Relaxed structures: Fm-3m NbN(100) on P-3m1 HfS2(0001)

6 cells of NbN(100) on 5 of HfS2(0001), with [01-1] along [1-100]; the film is strained by +0.9% and −2.9% in the plane and +0.6% along its normal. The learned potential PET-MAD placed the film on the substrate, for up to three pairs of terminations. DFT then relaxed up to 6 Å on each side of the interface, with the rest of the substrate held and the rest of the film rigid, and the same atoms of each slab alone.

The interface (20 Hf, 36 N, 36 Nb and 40 S atoms), relaxed in r2SCAN+rVV10:
132
Lattice="0 6.287 0 -9.0746 -3.1435 0 0 0 48" pbc="T T F"
S -7.261 -2.104 6.839
S -5.446 1.04 6.839
S -1.817 1.04 6.839
S -3.631 4.183 6.839
S -0.002 4.183 6.839
Hf -7.265 -0.014 8.274
Hf -3.635 -0.014 8.274
Hf -5.45 3.13 8.274
Hf -1.82 3.13 8.274
Hf -0.005 6.273 8.274
S -5.448 -1.055 9.709
S -7.263 2.088 9.709
S -3.633 2.088 9.709
S -0.003 2.088 9.709
S -1.818 5.232 9.709
S -7.26 -2.096 12.72
S -5.445 1.048 12.72
S -1.815 1.048 12.72
S -3.63 4.191 12.72
S 0 4.191 12.72
Hf -7.26 0 14.156
Hf -3.63 0 14.156
Hf 0 0 14.156
Hf -5.445 3.144 14.156
Hf -1.815 3.143 14.156
S -5.445 -1.048 15.592
S -7.26 2.096 15.592
S -3.63 2.096 15.592
S 0 2.096 15.592
S -1.815 5.239 15.592
S -7.26 -2.096 18.605
S -5.445 1.048 18.605
S -1.815 1.048 18.605
S -3.63 4.191 18.605
S 0 4.191 18.605
Hf -7.26 0 20.041
Hf -3.63 0 20.041
Hf 0 0 20.041
Hf -5.445 3.144 20.041
Hf -1.815 3.143 20.041
S -5.445 -1.048 21.477
S -7.26 2.096 21.477
S -3.63 2.096 21.477
S 0 2.096 21.477
S -1.815 5.239 21.477
S -7.292 -2.128 24.45
S -5.435 1.009 24.471
S -1.84 1.001 24.476
S -3.645 4.199 24.471
S -0.01 4.174 24.453
Hf -5.465 3.13 25.849
Hf -1.836 3.122 25.848
Hf -7.281 -0.023 25.855
Hf -3.648 -0.013 25.936
Hf -0.02 6.262 25.893
S -5.531 -1.087 27.389
S -7.214 2.061 27.368
S -3.637 2.109 27.383
S -0.055 2.075 27.365
S -1.804 5.191 27.402
N -8.019 -2.641 29.9
N -8.073 0.496 29.893
N -4.988 0.584 29.907
N -1.991 0.628 29.898
N -1.972 3.578 29.945
Nb -6.372 -1.015 30.048
Nb -0.344 2.042 30.03
Nb -6.68 2.051 30.03
Nb -3.536 2.139 30.046
N -5.014 3.64 29.982
Nb -0.651 5.239 30.042
Nb -3.4 -1.02 30.08
Nb -8.157 -2.646 32.09
Nb -7.893 0.507 32.09
Nb -5.156 0.476 32.084
Nb -1.854 0.495 32.097
Nb -2.127 3.648 32.13
N -6.527 -1.218 32.21
N -3.515 -0.927 32.203
N -3.498 1.928 32.202
N -6.499 2.202 32.196
N -0.482 2.198 32.205
Nb -4.856 3.644 32.16
N -0.452 5.079 32.193
N -8.027 -2.761 34.343
N -5.001 0.388 34.342
N -8.045 0.668 34.335
N -1.977 0.673 34.337
Nb -6.676 -1.035 34.408
Nb -3.345 -1.027 34.416
Nb -6.372 2.083 34.403
Nb -3.639 2.103 34.405
Nb -0.314 2.095 34.429
N -1.978 3.531 34.36
N -5.021 3.816 34.381
Nb -0.623 5.239 34.42
Nb -8.024 -2.671 36.565
N -6.511 -1.099 36.565
N -3.487 -1.099 36.565
Nb -8.024 0.473 36.565
Nb -4.999 0.473 36.565
Nb -1.974 0.473 36.565
N -6.511 2.044 36.565
N -3.487 2.044 36.565
N -0.462 2.044 36.565
Nb -4.999 3.616 36.565
Nb -1.974 3.616 36.565
N -0.462 5.188 36.565
N -8.023 -2.669 38.735
N -8.023 0.474 38.735
N -4.998 0.474 38.735
N -1.973 0.474 38.735
N -4.998 3.618 38.735
N -1.973 3.618 38.735
Nb -6.511 -1.097 38.936
Nb -3.486 -1.097 38.936
Nb -6.511 2.046 38.936
Nb -3.486 2.046 38.936
Nb -0.461 2.046 38.936
Nb -0.461 5.19 38.936
Nb -8.016 -2.673 40.863
Nb -8.016 0.47 40.863
Nb -4.991 0.47 40.863
Nb -1.966 0.47 40.863
Nb -4.991 3.614 40.863
Nb -1.966 3.614 40.863
N -6.503 -1.1 41.143
N -3.478 -1.1 41.143
N -6.503 2.043 41.143
N -3.478 2.043 41.143
N -0.453 2.043 41.143
N -0.453 5.187 41.143

The strained slab of Fm-3m NbN(100) alone (36 N and 36 Nb atoms), relaxed in r2SCAN+rVV10:
72
Lattice="0 6.287 0 -9.0746 -3.1435 0 0 0 25.6" pbc="T T F"
N -7.969 -2.663 7.11
N -7.992 0.499 7.114
N -4.944 0.481 7.11
N -1.942 0.499 7.114
N -4.967 3.643 7.114
N -1.919 3.624 7.11
Nb -3.435 -1.099 7.446
Nb -6.46 2.044 7.446
Nb -0.41 2.044 7.446
Nb -6.47 -1.062 7.451
Nb -3.445 2.081 7.451
Nb -0.421 5.225 7.451
Nb -8.105 -2.701 9.427
Nb -5.08 0.443 9.428
Nb -7.855 0.468 9.44
Nb -1.806 0.468 9.439
Nb -4.83 3.612 9.44
Nb -2.055 3.586 9.428
N -6.474 -1.245 9.532
N -3.436 -0.987 9.527
N -3.449 1.899 9.533
N -6.461 2.157 9.527
N -0.411 2.157 9.527
N -0.424 5.043 9.532
N -4.94 0.367 11.657
N -7.982 0.622 11.653
N -1.932 0.622 11.653
N -7.965 3.51 11.657
N -1.915 3.51 11.657
N -4.957 3.766 11.653
Nb -6.6 -1.069 11.773
Nb -3.296 -1.08 11.766
Nb -6.321 2.064 11.766
Nb -3.575 2.074 11.773
Nb -0.271 2.064 11.767
Nb -0.55 5.218 11.773
Nb -7.951 -2.753 13.899
N -6.438 -1.181 13.899
N -3.413 -1.181 13.899
Nb -7.951 0.391 13.899
Nb -4.926 0.391 13.899
Nb -1.901 0.39 13.899
N -6.438 1.962 13.899
N -3.413 1.962 13.899
N -0.389 1.962 13.899
Nb -4.926 3.534 13.899
Nb -1.901 3.534 13.899
N -0.389 5.106 13.899
N -7.95 -2.752 16.068
N -7.95 0.392 16.068
N -4.925 0.392 16.068
N -1.9 0.392 16.068
N -4.925 3.535 16.068
N -1.9 3.536 16.068
Nb -6.438 -1.18 16.269
Nb -3.413 -1.18 16.269
Nb -6.438 1.964 16.269
Nb -3.413 1.964 16.269
Nb -0.388 1.964 16.269
Nb -0.388 5.107 16.269
Nb -7.943 0.388 18.196
Nb -4.918 0.388 18.196
Nb -1.893 0.388 18.196
Nb -7.943 3.532 18.196
Nb -4.918 3.532 18.196
Nb -1.893 3.532 18.196
N -6.43 -1.183 18.476
N -6.43 1.961 18.476
N -3.405 1.961 18.476
N -0.38 1.961 18.476
N -3.405 5.105 18.476
N -0.38 5.105 18.476
